Relaxed structures from a DFT study of interstitial B at the coincidence interface of NiAl(110) with two sheets of graphene

They can include metastable forms and reference structures, such as a clean host or a free molecule. Learned potentials proposed many of the starting structures, and made any amorphous part.

A periodic cell (Al54BC80Ni54), relaxed in r2SCAN+rVV10 with the first 58 atoms held:
189
Lattice="8.5725 0 0 0 12.1234 0 -4.1205 0 20.717" pbc="T T T"
C -2.242 1.199 15.523
C -0.816 1.199 15.523
C 2.044 1.199 15.521
C 3.47 1.199 15.521
C -2.959 2.412 15.52
C -0.099 2.412 15.523
C 1.327 2.412 15.523
C 4.187 2.412 15.52
C -2.242 3.624 15.518
C -0.817 3.624 15.521
C 2.045 3.624 15.52
C 3.47 3.624 15.517
C -2.959 4.836 15.518
C -0.098 4.836 15.52
C 1.327 4.836 15.518
C 4.188 4.836 15.517
C -2.242 6.049 15.521
C -0.816 6.049 15.519
C 2.044 6.049 15.517
C 3.47 6.049 15.518
C -2.959 7.262 15.518
C -0.098 7.261 15.52
C 1.327 7.261 15.518
C 4.188 7.262 15.517
C -2.242 8.473 15.518
C -0.817 8.473 15.521
C 2.045 8.473 15.52
C 3.47 8.473 15.517
C -2.959 9.685 15.52
C -0.099 9.686 15.523
C 1.327 9.686 15.523
C 4.187 9.686 15.52
C -2.242 10.898 15.523
C -0.816 10.898 15.523
C 2.044 10.899 15.521
C 3.47 10.899 15.521
C -2.96 12.11 15.522
C -0.098 12.11 15.523
C 1.327 12.11 15.521
C 4.188 12.11 15.52
Al -2.02 2.006 19.077
Al 0.838 2.009 19.075
Al 3.696 2.007 19.075
Al -2.019 6.049 19.073
Al 0.839 6.049 19.079
Al 3.695 6.049 19.073
Al -2.02 10.091 19.077
Al 0.838 10.088 19.075
Al 3.696 10.09 19.075
Ni -3.449 4.03 19.255
Ni -0.593 4.028 19.253
Ni 2.267 4.027 19.254
Ni -3.449 8.068 19.255
Ni -0.593 8.07 19.253
Ni 2.267 8.07 19.254
Ni -3.45 12.11 19.255
Ni -0.588 12.11 19.254
Ni 2.263 12.11 19.255
Al 7.815 4.029 0.45
Al 2.102 8.069 0.448
Al 4.954 8.069 0.447
Al 7.814 8.069 0.446
Al 7.814 12.109 0.45
Ni 0.666 2.007 0.474
Ni 3.529 2.007 0.477
Ni 6.39 2.007 0.474
Al 2.098 4.026 0.452
Al 4.959 4.026 0.451
Ni 3.528 6.045 0.471
Ni 0.672 6.051 0.472
Ni 6.385 6.051 0.472
Ni 0.672 10.087 0.472
Ni 3.529 10.092 0.472
Ni 6.384 10.087 0.472
Al 2.098 12.112 0.451
Al 4.959 12.112 0.453
Al 2.083 2.007 2.484
Al 4.971 2.007 2.485
Al 7.814 2.007 2.494
Ni 0.662 4.029 2.47
Ni 3.527 4.019 2.465
Ni 6.392 4.029 2.469
Al 2.1 6.045 2.478
Al 4.954 6.045 2.478
Al 7.814 6.048 2.476
Ni 0.671 8.068 2.459
Ni 3.527 8.068 2.463
Ni 6.383 8.069 2.459
Al 2.1 10.092 2.478
Al 4.954 10.092 2.478
Al 7.813 10.089 2.476
Ni 0.662 12.107 2.469
Ni 3.527 12.118 2.465
Ni 6.393 12.108 2.47
Ni 0.641 2.006 4.542
Ni 3.525 2.006 4.471
Ni 6.411 2.005 4.542
Al -0.76 4.028 4.524
Al 2.088 4.028 4.492
Al 4.964 4.028 4.492
Ni 3.526 6.048 4.501
Ni 0.664 6.061 4.494
Ni 6.39 6.061 4.493
Al -0.76 8.067 4.484
Al 2.102 8.068 4.489
Al 4.952 8.067 4.489
Ni 0.663 10.073 4.493
Ni 3.526 10.087 4.5
Ni 6.39 10.074 4.494
Al -0.76 12.107 4.525
Al 2.088 12.106 4.492
Al 4.963 12.107 4.492
Ni 0.686 0.001 6.538
Ni 6.365 0 6.536
Al 2.125 2.006 6.477
Al 4.921 2.005 6.473
Ni 0.685 4.01 6.537
Ni 3.525 4.041 6.488
Ni 6.365 4.009 6.537
Al -0.761 6.034 6.511
Al 2.093 6.052 6.508
Al 4.958 6.052 6.506
Ni 0.66 8.067 6.499
Ni 3.526 8.067 6.509
Ni 6.39 8.067 6.5
Al -0.76 10.1 6.512
Al 2.093 10.082 6.505
Al 4.957 10.082 6.506
Ni 3.524 12.093 6.488
Al -0.761 2.005 6.654
Ni 3.522 2.005 8.415
Ni 0.671 6.062 8.421
Ni 3.528 6.087 8.425
Ni 6.376 6.062 8.418
Ni 3.522 10.048 8.424
Ni 0.678 10.072 8.42
Ni 6.374 10.069 8.418
Ni 0.976 2.008 8.546
Ni 6.066 2.005 8.537
Al -0.762 4.1 8.632
Al 2.145 4.093 8.639
Al 4.906 4.09 8.64
Al -0.761 8.068 8.618
Al 2.086 8.065 8.62
Al 4.964 8.068 8.624
Al -0.763 12.03 8.629
Al 2.144 12.046 8.642
Al 4.906 12.042 8.639
B -0.768 2.002 9.123
C -0.791 1.166 12.223
C 0.633 1.166 12.219
C 3.495 1.167 12.203
C 4.919 1.167 12.206
C -1.511 2.378 12.223
C 1.352 2.378 12.217
C 2.776 2.378 12.208
C 5.638 2.378 12.214
C -0.792 3.591 12.213
C 0.633 3.59 12.211
C 3.494 3.59 12.199
C 4.919 3.59 12.2
C -1.51 4.803 12.196
C 1.351 4.803 12.192
C 2.776 4.803 12.188
C 5.638 4.803 12.192
C -0.791 6.015 12.186
C 0.632 6.015 12.181
C 3.495 6.015 12.179
C 4.918 6.015 12.182
C -1.511 7.227 12.175
C 1.351 7.227 12.173
C 2.776 7.227 12.172
C 5.637 7.227 12.175
C -0.792 8.44 12.171
C 0.633 8.44 12.172
C 3.494 8.44 12.173
C 4.919 8.44 12.171
C -1.511 9.653 12.179
C 1.352 9.652 12.178
C 2.776 9.652 12.178
C 5.638 9.653 12.179
C -0.792 10.864 12.191
C 0.633 10.864 12.188
C 3.495 10.864 12.185
C 4.919 10.864 12.187
C -1.51 12.077 12.205
C 1.351 12.077 12.2
C 2.776 12.077 12.194
C 5.638 12.077 12.199

A periodic cell (Al54BC80Ni54), relaxed in r2SCAN+rVV10 with the first 58 atoms held:
189
Lattice="8.5725 0 0 0 12.1234 0 -4.1205 0 20.717" pbc="T T T"
C -2.242 1.199 15.523
C -0.816 1.199 15.523
C 2.044 1.199 15.521
C 3.47 1.199 15.521
C -2.959 2.412 15.52
C -0.099 2.412 15.523
C 1.327 2.412 15.523
C 4.187 2.412 15.52
C -2.242 3.624 15.518
C -0.817 3.624 15.521
C 2.045 3.624 15.52
C 3.47 3.624 15.517
C -2.959 4.836 15.518
C -0.098 4.836 15.52
C 1.327 4.836 15.518
C 4.188 4.836 15.517
C -2.242 6.049 15.521
C -0.816 6.049 15.519
C 2.044 6.049 15.517
C 3.47 6.049 15.518
C -2.959 7.262 15.518
C -0.098 7.261 15.52
C 1.327 7.261 15.518
C 4.188 7.262 15.517
C -2.242 8.473 15.518
C -0.817 8.473 15.521
C 2.045 8.473 15.52
C 3.47 8.473 15.517
C -2.959 9.685 15.52
C -0.099 9.686 15.523
C 1.327 9.686 15.523
C 4.187 9.686 15.52
C -2.242 10.898 15.523
C -0.816 10.898 15.523
C 2.044 10.899 15.521
C 3.47 10.899 15.521
C -2.96 12.11 15.522
C -0.098 12.11 15.523
C 1.327 12.11 15.521
C 4.188 12.11 15.52
Al -2.02 2.006 19.077
Al 0.838 2.009 19.075
Al 3.696 2.007 19.075
Al -2.019 6.049 19.073
Al 0.839 6.049 19.079
Al 3.695 6.049 19.073
Al -2.02 10.091 19.077
Al 0.838 10.088 19.075
Al 3.696 10.09 19.075
Ni -3.449 4.03 19.255
Ni -0.593 4.028 19.253
Ni 2.267 4.027 19.254
Ni -3.449 8.068 19.255
Ni -0.593 8.07 19.253
Ni 2.267 8.07 19.254
Ni -3.45 12.11 19.255
Ni -0.588 12.11 19.254
Ni 2.263 12.11 19.255
Al 2.101 4.027 0.449
Al 2.101 8.07 0.45
Al 2.101 12.11 0.445
Al 4.961 12.11 0.449
Al 7.813 12.11 0.448
Ni 0.671 2.005 0.472
Ni 3.531 2.005 0.472
Ni 6.387 2.01 0.471
Al 4.956 4.03 0.45
Al 7.818 4.03 0.451
Ni 0.677 6.049 0.473
Ni 3.525 6.049 0.473
Ni 6.388 6.049 0.475
Al 4.956 8.067 0.451
Al 7.818 8.068 0.451
Ni 0.671 10.092 0.472
Ni 3.531 10.092 0.473
Ni 6.387 10.087 0.471
Al 2.102 2.007 2.476
Al 4.961 2.01 2.478
Al 7.815 2.01 2.478
Ni 0.681 4.026 2.469
Ni 3.522 4.026 2.469
Ni 6.388 4.036 2.463
Al 2.101 6.048 2.492
Al 4.944 6.049 2.482
Al 7.832 6.048 2.482
Ni 0.681 8.071 2.469
Ni 3.522 8.071 2.469
Ni 6.388 8.061 2.463
Al 2.101 10.09 2.476
Al 4.961 10.086 2.478
Al 7.815 10.087 2.478
Ni 0.671 12.11 2.459
Ni 3.531 12.11 2.459
Ni 6.388 12.11 2.464
Ni 0.679 1.993 4.493
Ni 3.524 1.993 4.493
Ni 6.388 2.006 4.5
Al -0.747 4.026 4.49
Al 2.102 4.026 4.524
Al 4.951 4.025 4.49
Ni 0.7 6.048 4.538
Ni 3.504 6.048 4.538
Ni 6.389 6.048 4.468
Al -0.747 8.072 4.49
Al 2.102 8.071 4.524
Al 4.951 8.071 4.49
Ni 0.679 10.104 4.493
Ni 3.525 10.104 4.493
Ni 6.388 10.091 4.5
Al -0.759 12.11 4.489
Al 2.102 12.11 4.484
Al 4.963 12.11 4.489
Al -0.752 2.002 6.507
Al 2.102 2.02 6.511
Al 4.956 2.002 6.506
Ni 0.654 4.044 6.536
Ni 3.55 4.044 6.535
Ni 6.389 4.012 6.487
Al -0.786 6.048 6.472
Al 4.992 6.048 6.47
Ni 0.655 8.053 6.535
Ni 3.55 8.053 6.535
Ni 6.388 8.085 6.487
Al -0.751 10.095 6.506
Al 2.102 10.077 6.511
Al 4.956 10.095 6.506
Ni 0.681 12.11 6.5
Ni 3.523 12.11 6.5
Ni 6.388 12.11 6.509
Al 2.102 6.048 6.648
Ni 0.667 1.99 8.42
Ni 3.538 1.99 8.419
Ni 6.388 1.969 8.423
Ni 6.39 6.048 8.411
Ni 0.667 10.106 8.42
Ni 3.538 10.107 8.419
Ni 6.389 10.128 8.423
Ni 0.362 6.047 8.537
Ni 3.846 6.049 8.533
Al -0.804 3.962 8.64
Al 2.103 3.951 8.624
Al 5.007 3.963 8.639
Al -0.803 8.133 8.639
Al 2.103 8.146 8.624
Al 5.008 8.134 8.64
Al -0.747 12.11 8.62
Al 2.102 12.11 8.62
Al 4.952 12.11 8.622
B 2.105 6.048 9.107
C -0.89 1.193 12.181
C 0.534 1.193 12.179
C 3.396 1.194 12.179
C 4.82 1.193 12.181
C -1.61 2.405 12.187
C 1.253 2.405 12.19
C 2.677 2.405 12.191
C 5.539 2.405 12.188
C -0.891 3.618 12.196
C 0.534 3.618 12.203
C 3.395 3.618 12.204
C 4.82 3.618 12.196
C -1.609 4.831 12.206
C 1.252 4.83 12.223
C 2.677 4.83 12.223
C 5.539 4.831 12.206
C -0.89 6.042 12.217
C 0.533 6.042 12.226
C 3.396 6.042 12.227
C 4.819 6.042 12.217
C -1.609 7.254 12.206
C 1.252 7.254 12.224
C 2.677 7.255 12.223
C 5.539 7.254 12.207
C -0.891 8.467 12.196
C 0.534 8.467 12.203
C 3.395 8.467 12.204
C 4.82 8.467 12.196
C -1.61 9.68 12.187
C 1.253 9.679 12.19
C 2.677 9.679 12.191
C 5.539 9.68 12.188
C -0.89 10.891 12.181
C 0.534 10.891 12.179
C 3.396 10.891 12.179
C 4.82 10.891 12.181
C -1.609 12.104 12.178
C 1.252 12.104 12.174
C 2.677 12.104 12.173
C 5.539 12.104 12.177

A periodic cell (Al54BC80Ni54), relaxed in r2SCAN+rVV10 with the first 58 atoms held:
189
Lattice="8.5725 0 0 0 12.1234 0 -4.1205 0 20.717" pbc="T T T"
C -2.242 1.199 15.523
C -0.816 1.199 15.523
C 2.044 1.199 15.521
C 3.47 1.199 15.521
C -2.959 2.412 15.52
C -0.099 2.412 15.523
C 1.327 2.412 15.523
C 4.187 2.412 15.52
C -2.242 3.624 15.518
C -0.817 3.624 15.521
C 2.045 3.624 15.52
C 3.47 3.624 15.517
C -2.959 4.836 15.518
C -0.098 4.836 15.52
C 1.327 4.836 15.518
C 4.188 4.836 15.517
C -2.242 6.049 15.521
C -0.816 6.049 15.519
C 2.044 6.049 15.517
C 3.47 6.049 15.518
C -2.959 7.262 15.518
C -0.098 7.261 15.52
C 1.327 7.261 15.518
C 4.188 7.262 15.517
C -2.242 8.473 15.518
C -0.817 8.473 15.521
C 2.045 8.473 15.52
C 3.47 8.473 15.517
C -2.959 9.685 15.52
C -0.099 9.686 15.523
C 1.327 9.686 15.523
C 4.187 9.686 15.52
C -2.242 10.898 15.523
C -0.816 10.898 15.523
C 2.044 10.899 15.521
C 3.47 10.899 15.521
C -2.96 12.11 15.522
C -0.098 12.11 15.523
C 1.327 12.11 15.521
C 4.188 12.11 15.52
Al -2.02 2.006 19.077
Al 0.838 2.009 19.075
Al 3.696 2.007 19.075
Al -2.019 6.049 19.073
Al 0.839 6.049 19.079
Al 3.695 6.049 19.073
Al -2.02 10.091 19.077
Al 0.838 10.088 19.075
Al 3.696 10.09 19.075
Ni -3.449 4.03 19.255
Ni -0.593 4.028 19.253
Ni 2.267 4.027 19.254
Ni -3.449 8.068 19.255
Ni -0.593 8.07 19.253
Ni 2.267 8.07 19.254
Ni -3.45 12.11 19.255
Ni -0.588 12.11 19.254
Ni 2.263 12.11 19.255
Al 7.815 4.027 0.45
Al 2.103 12.11 0.447
Al 4.955 12.11 0.449
Al 7.814 12.11 0.446
Ni 0.672 2.005 0.472
Ni 3.529 2.01 0.472
Ni 6.385 2.005 0.472
Al 2.098 4.029 0.451
Al 4.959 4.03 0.451
Ni 0.667 6.048 0.474
Ni 3.528 6.048 0.476
Ni 6.391 6.048 0.474
Al 2.098 8.068 0.452
Al 4.959 8.067 0.451
Al 7.815 8.07 0.45
Ni 0.672 10.092 0.473
Ni 3.529 10.087 0.472
Ni 6.384 10.092 0.472
Al 2.101 2.01 2.478
Al 4.955 2.01 2.478
Al 7.814 2.007 2.476
Ni 0.662 4.026 2.47
Ni 3.528 4.036 2.465
Ni 6.393 4.026 2.469
Al 2.084 6.048 2.484
Al 4.971 6.048 2.484
Al 7.814 6.048 2.494
Ni 0.662 8.071 2.47
Ni 3.528 8.06 2.465
Ni 6.393 8.07 2.469
Al 2.101 10.086 2.478
Al 4.955 10.086 2.478
Al 7.814 10.089 2.476
Ni 0.671 12.11 2.459
Ni 3.528 12.11 2.464
Ni 6.384 12.11 2.46
Ni 0.663 1.992 4.493
Ni 3.527 2.006 4.501
Ni 6.39 1.993 4.494
Al -0.76 4.026 4.525
Al 2.089 4.025 4.492
Al 4.965 4.026 4.492
Ni 0.642 6.048 4.542
Ni 3.525 6.048 4.471
Ni 6.412 6.048 4.541
Al -0.759 8.07 4.525
Al 2.089 8.07 4.492
Al 4.965 8.071 4.492
Ni 0.664 10.104 4.494
Ni 3.527 10.09 4.501
Ni 6.391 10.103 4.494
Al -0.759 12.11 4.485
Al 2.102 12.11 4.489
Al 4.952 12.109 4.49
Al -0.759 2.02 6.513
Al 2.094 2.002 6.506
Al 4.958 2.001 6.507
Ni 0.685 4.043 6.537
Ni 3.527 4.012 6.487
Ni 6.366 4.043 6.538
Al 2.127 6.048 6.477
Al 4.923 6.048 6.473
Ni 0.685 8.052 6.537
Ni 3.526 8.084 6.487
Ni 6.367 8.053 6.538
Al -0.76 10.076 6.513
Al 2.094 10.094 6.507
Al 4.958 10.095 6.507
Ni 0.662 12.11 6.5
Ni 3.526 12.11 6.51
Ni 6.391 12.11 6.5
Al -0.761 6.048 6.655
Ni 0.677 1.99 8.421
Ni 3.524 1.965 8.425
Ni 6.377 1.993 8.419
Ni 3.525 6.048 8.416
Ni 0.677 10.106 8.42
Ni 3.525 10.13 8.425
Ni 6.377 10.103 8.42
Ni 0.976 6.049 8.546
Ni 6.068 6.047 8.537
Al -0.759 3.952 8.634
Al 2.145 3.965 8.635
Al 4.905 3.961 8.641
Al -0.76 8.144 8.634
Al 2.146 8.132 8.636
Al 4.907 8.134 8.64
Al -0.761 12.11 8.616
Al 2.087 12.11 8.626
Al 4.967 12.11 8.622
B -0.766 6.048 9.128
C -1.502 0.002 12.176
C 1.359 0.002 12.173
C 2.784 0.002 12.173
C 5.645 0.002 12.177
C -0.783 1.215 12.18
C 0.641 1.215 12.177
C 3.503 1.215 12.177
C 4.927 1.215 12.179
C -1.503 2.426 12.187
C 1.36 2.427 12.185
C 2.784 2.427 12.184
C 5.646 2.426 12.186
C -0.784 3.639 12.197
C 0.641 3.639 12.195
C 3.503 3.639 12.191
C 4.928 3.639 12.191
C -1.502 4.852 12.213
C 1.36 4.852 12.205
C 2.784 4.852 12.198
C 5.646 4.852 12.206
C -0.783 6.064 12.22
C 0.641 6.064 12.215
C 3.504 6.064 12.2
C 4.927 6.064 12.205
C -1.502 7.276 12.213
C 1.36 7.276 12.205
C 2.785 7.276 12.197
C 5.646 7.276 12.206
C -0.784 8.488 12.197
C 0.641 8.488 12.195
C 3.503 8.488 12.191
C 4.928 8.488 12.191
C -1.503 9.701 12.187
C 1.36 9.701 12.184
C 2.784 9.701 12.184
C 5.646 9.701 12.186
C -0.783 10.913 12.18
C 0.641 10.912 12.177
C 3.503 10.912 12.177
C 4.927 10.913 12.179

A periodic cell (Al54BC80Ni54), relaxed in r2SCAN+rVV10 with the first 58 atoms held:
189
Lattice="8.5725 0 0 0 12.1234 0 -4.1205 0 20.717" pbc="T T T"
C -2.242 1.199 15.523
C -0.816 1.199 15.523
C 2.044 1.199 15.521
C 3.47 1.199 15.521
C -2.959 2.412 15.52
C -0.099 2.412 15.523
C 1.327 2.412 15.523
C 4.187 2.412 15.52
C -2.242 3.624 15.518
C -0.817 3.624 15.521
C 2.045 3.624 15.52
C 3.47 3.624 15.517
C -2.959 4.836 15.518
C -0.098 4.836 15.52
C 1.327 4.836 15.518
C 4.188 4.836 15.517
C -2.242 6.049 15.521
C -0.816 6.049 15.519
C 2.044 6.049 15.517
C 3.47 6.049 15.518
C -2.959 7.262 15.518
C -0.098 7.261 15.52
C 1.327 7.261 15.518
C 4.188 7.262 15.517
C -2.242 8.473 15.518
C -0.817 8.473 15.521
C 2.045 8.473 15.52
C 3.47 8.473 15.517
C -2.959 9.685 15.52
C -0.099 9.686 15.523
C 1.327 9.686 15.523
C 4.187 9.686 15.52
C -2.242 10.898 15.523
C -0.816 10.898 15.523
C 2.044 10.899 15.521
C 3.47 10.899 15.521
C -2.96 12.11 15.522
C -0.098 12.11 15.523
C 1.327 12.11 15.521
C 4.188 12.11 15.52
Al -2.02 2.006 19.077
Al 0.838 2.009 19.075
Al 3.696 2.007 19.075
Al -2.019 6.049 19.073
Al 0.839 6.049 19.079
Al 3.695 6.049 19.073
Al -2.02 10.091 19.077
Al 0.838 10.088 19.075
Al 3.696 10.09 19.075
Ni -3.449 4.03 19.255
Ni -0.593 4.028 19.253
Ni 2.267 4.027 19.254
Ni -3.449 8.068 19.255
Ni -0.593 8.07 19.253
Ni 2.267 8.07 19.254
Ni -3.45 12.11 19.255
Ni -0.588 12.11 19.254
Ni 2.263 12.11 19.255
Al 4.958 4.027 0.449
Al 4.958 8.07 0.449
Al 2.099 12.111 0.448
Al 4.958 12.11 0.447
Al 7.818 12.11 0.448
Ni 0.672 2.01 0.472
Ni 3.529 2.005 0.473
Ni 6.388 2.006 0.473
Al 2.103 4.03 0.452
Al 7.814 4.03 0.452
Ni 0.672 6.049 0.476
Ni 3.533 6.049 0.474
Ni 6.384 6.049 0.474
Al 2.103 8.068 0.452
Al 7.814 8.068 0.452
Ni 0.672 10.087 0.472
Ni 3.529 10.092 0.473
Ni 6.388 10.092 0.473
Al 2.099 2.011 2.478
Al 4.959 2.008 2.477
Al 7.818 2.011 2.479
Ni 0.673 4.037 2.465
Ni 3.538 4.026 2.47
Ni 6.38 4.027 2.47
Al 2.116 6.049 2.485
Al 4.959 6.049 2.493
Al 7.802 6.049 2.485
Ni 0.673 8.061 2.465
Ni 3.538 8.071 2.47
Ni 6.379 8.071 2.47
Al 2.1 10.087 2.479
Al 4.959 10.09 2.477
Al 7.818 10.087 2.479
Ni 0.672 12.111 2.464
Ni 3.529 12.111 2.46
Ni 6.389 12.11 2.46
Ni 0.673 2.007 4.501
Ni 3.536 1.994 4.494
Ni 6.382 1.994 4.495
Al -0.765 4.027 4.492
Al 2.111 4.027 4.492
Al 4.959 4.027 4.525
Ni 0.674 6.049 4.471
Ni 3.558 6.049 4.542
Ni 6.36 6.049 4.541
Al -0.765 8.072 4.492
Al 2.111 8.072 4.492
Al 4.959 8.071 4.525
Ni 0.673 10.091 4.502
Ni 3.537 10.105 4.494
Ni 6.382 10.104 4.495
Al -0.752 12.111 4.49
Al 2.098 12.111 4.49
Al 4.959 12.111 4.486
Al -0.759 2.003 6.508
Al 2.105 2.003 6.507
Al 4.959 2.021 6.514
Ni 0.673 4.013 6.487
Ni 3.514 4.045 6.538
Ni 6.405 4.045 6.538
Al -0.724 6.049 6.473
Al 2.072 6.049 6.477
Ni 0.673 8.085 6.488
Ni 3.514 8.054 6.538
Ni 6.406 8.054 6.539
Al -0.758 10.096 6.508
Al 2.106 10.095 6.507
Al 4.959 10.078 6.514
Ni 0.674 12.111 6.51
Ni 3.537 12.111 6.5
Ni 6.381 12.111 6.5
Al 4.96 6.049 6.656
Ni 0.674 1.967 8.426
Ni 3.522 1.991 8.421
Ni 6.396 1.994 8.421
Ni 0.673 6.05 8.416
Ni 0.676 10.132 8.426
Ni 3.522 10.107 8.421
Ni 6.396 10.104 8.421
Ni 3.223 6.048 8.544
Ni 6.703 6.051 8.539
Al -0.707 3.964 8.641
Al 2.054 3.966 8.637
Al 4.959 3.953 8.634
Al -0.706 8.136 8.642
Al 2.055 8.132 8.636
Al 4.958 8.146 8.634
Al -0.767 12.111 8.622
Al 2.112 12.111 8.627
Al 4.961 12.111 8.618
B 4.964 6.049 9.13
C -1.569 0.009 12.18
C 1.292 0.009 12.177
C 2.717 0.009 12.176
C 5.578 0.009 12.18
C -0.851 1.222 12.183
C 0.573 1.222 12.18
C 3.435 1.222 12.181
C 4.86 1.222 12.183
C -1.57 2.433 12.188
C 1.292 2.433 12.186
C 2.716 2.433 12.187
C 5.579 2.433 12.19
C -0.851 3.646 12.193
C 0.574 3.646 12.192
C 3.435 3.646 12.197
C 4.86 3.646 12.198
C -1.57 4.859 12.207
C 1.292 4.859 12.198
C 2.716 4.859 12.204
C 5.579 4.858 12.214
C -0.851 6.07 12.207
C 0.572 6.07 12.2
C 3.435 6.07 12.214
C 4.859 6.07 12.219
C -1.57 7.282 12.207
C 1.292 7.282 12.198
C 2.716 7.282 12.203
C 5.579 7.282 12.214
C -0.851 8.495 12.193
C 0.574 8.495 12.192
C 3.435 8.495 12.197
C 4.86 8.495 12.198
C -1.57 9.708 12.188
C 1.292 9.707 12.186
C 2.716 9.707 12.187
C 5.579 9.708 12.19
C -0.851 10.919 12.183
C 0.573 10.919 12.18
C 3.435 10.919 12.181
C 4.86 10.919 12.183

A periodic cell (Al54BC80Ni54), relaxed in r2SCAN+rVV10 with the first 58 atoms held:
189
Lattice="8.5725 0 0 0 12.1234 0 -4.1205 0 20.717" pbc="T T T"
C -2.242 1.199 15.523
C -0.816 1.199 15.523
C 2.044 1.199 15.521
C 3.47 1.199 15.521
C -2.959 2.412 15.52
C -0.099 2.412 15.523
C 1.327 2.412 15.523
C 4.187 2.412 15.52
C -2.242 3.624 15.518
C -0.817 3.624 15.521
C 2.045 3.624 15.52
C 3.47 3.624 15.517
C -2.959 4.836 15.518
C -0.098 4.836 15.52
C 1.327 4.836 15.518
C 4.188 4.836 15.517
C -2.242 6.049 15.521
C -0.816 6.049 15.519
C 2.044 6.049 15.517
C 3.47 6.049 15.518
C -2.959 7.262 15.518
C -0.098 7.261 15.52
C 1.327 7.261 15.518
C 4.188 7.262 15.517
C -2.242 8.473 15.518
C -0.817 8.473 15.521
C 2.045 8.473 15.52
C 3.47 8.473 15.517
C -2.959 9.685 15.52
C -0.099 9.686 15.523
C 1.327 9.686 15.523
C 4.187 9.686 15.52
C -2.242 10.898 15.523
C -0.816 10.898 15.523
C 2.044 10.899 15.521
C 3.47 10.899 15.521
C -2.96 12.11 15.522
C -0.098 12.11 15.523
C 1.327 12.11 15.521
C 4.188 12.11 15.52
Al -2.02 2.006 19.077
Al 0.838 2.009 19.075
Al 3.696 2.007 19.075
Al -2.019 6.049 19.073
Al 0.839 6.049 19.079
Al 3.695 6.049 19.073
Al -2.02 10.091 19.077
Al 0.838 10.088 19.075
Al 3.696 10.09 19.075
Ni -3.449 4.03 19.255
Ni -0.593 4.028 19.253
Ni 2.267 4.027 19.254
Ni -3.449 8.068 19.255
Ni -0.593 8.07 19.253
Ni 2.267 8.07 19.254
Ni -3.45 12.11 19.255
Ni -0.588 12.11 19.254
Ni 2.263 12.11 19.255
Al 2.105 4.027 0.45
Al 4.96 4.028 0.448
Al 7.818 4.029 0.449
Al 2.107 8.069 0.448
Al 4.961 8.07 0.446
Al 7.815 8.07 0.448
Al 2.102 12.111 0.449
Ni 0.675 2.009 0.476
Ni 3.531 2.007 0.472
Ni 6.388 2.01 0.476
Ni 0.676 6.048 0.472
Ni 3.534 6.048 0.473
Ni 6.389 6.049 0.47
Ni 0.674 10.088 0.471
Ni 3.533 10.091 0.472
Ni 6.387 10.094 0.473
Al 4.959 12.112 0.451
Al 7.817 12.111 0.45
Ni 0.676 8.065 2.449
Al 2.106 2.008 2.482
Al 4.958 2.004 2.483
Al 7.82 2.005 2.482
Ni 0.681 4.029 2.465
Ni 3.539 4.027 2.465
Ni 6.388 4.019 2.462
Al 2.117 6.047 2.482
Al 4.968 6.046 2.482
Al 7.816 6.046 2.477
Ni 3.547 8.067 2.463
Ni 6.383 8.068 2.463
Al 2.106 10.088 2.477
Al 4.957 10.089 2.484
Al 7.82 10.089 2.479
Ni 0.677 12.11 2.467
Ni 3.53 12.109 2.465
Ni 6.386 12.11 2.466
Ni 0.68 2.012 4.503
Ni 3.532 2.008 4.513
Ni 6.387 1.991 4.504
Al -0.748 4.019 4.487
Al 2.117 4.032 4.497
Al 4.969 4.024 4.499
Ni 0.683 6.048 4.484
Ni 6.388 6.031 4.51
Ni 3.573 6.053 4.522
Al -0.76 8.067 4.472
Al 2.122 8.066 4.466
Al 4.99 8.067 4.526
Ni 0.685 10.089 4.499
Ni 3.524 10.086 4.513
Ni 6.386 10.085 4.496
Al -0.757 12.114 4.491
Al 2.101 12.109 4.499
Al 4.95 12.107 4.497
Ni 0.682 8.078 6.443
Ni 6.358 0.006 6.512
Al -0.759 2.013 6.523
Al 2.108 2.013 6.529
Al 4.955 2.026 6.53
Ni 0.683 4.016 6.506
Ni 6.399 4.047 6.504
Ni 3.562 4.053 6.517
Al -0.723 6.024 6.477
Al 2.122 6.04 6.491
Ni 3.517 8.074 6.495
Al -0.783 10.141 6.48
Al 4.944 10.082 6.502
Ni 0.666 12.116 6.504
Ni 3.513 12.107 6.517
Al 5.024 6.093 6.597
Ni 6.519 8.108 6.608
Al 2.06 10.094 6.57
B -0.366 7.702 8.072
Ni 0.669 1.994 8.442
Ni 3.527 2.029 8.45
Ni 6.386 2.052 8.443
Ni 0.715 6.026 8.421
Ni 3.484 6.054 8.431
Ni 3.528 10.121 8.43
Ni 6.288 10.213 8.444
Ni 6.654 6.365 8.525
Ni 0.357 9.778 8.478
Al 4.923 0.05 8.631
Al 2.119 4.013 8.621
Al -0.755 4.053 8.61
Al 4.998 4.097 8.609
Al 2.086 8.067 8.581
Al 4.879 8.099 8.596
Al -0.765 12.108 8.608
Al 2.053 12.079 8.605
Al -1.335 8.54 9.76
C -0.923 1.16 12.203
C 0.501 1.16 12.198
C 3.362 1.159 12.196
C 4.787 1.159 12.199
C -1.642 2.37 12.194
C 1.22 2.37 12.191
C 2.644 2.37 12.19
C 5.506 2.37 12.194
C -0.924 3.581 12.189
C 0.501 3.582 12.187
C 3.362 3.582 12.189
C 4.788 3.582 12.189
C -1.642 4.793 12.193
C 1.219 4.794 12.182
C 2.644 4.794 12.186
C 5.505 4.794 12.195
C -0.923 6.001 12.19
C 0.502 6.005 12.178
C 3.362 6.006 12.198
C 4.785 6.005 12.209
C -1.647 7.21 12.189
C 1.223 7.218 12.18
C 2.646 7.218 12.197
C 5.499 7.216 12.22
C -0.923 8.432 12.152
C 0.511 8.432 12.177
C 3.362 8.432 12.215
C 4.785 8.432 12.229
C 1.223 9.647 12.199
C 2.646 9.646 12.211
C 5.5 9.648 12.238
C -1.648 9.655 12.213
C -0.923 10.863 12.22
C 0.502 10.859 12.205
C 3.362 10.858 12.215
C 4.785 10.86 12.227
C -1.642 12.072 12.216
C 1.219 12.071 12.201
C 2.644 12.071 12.201
C 5.505 12.071 12.213
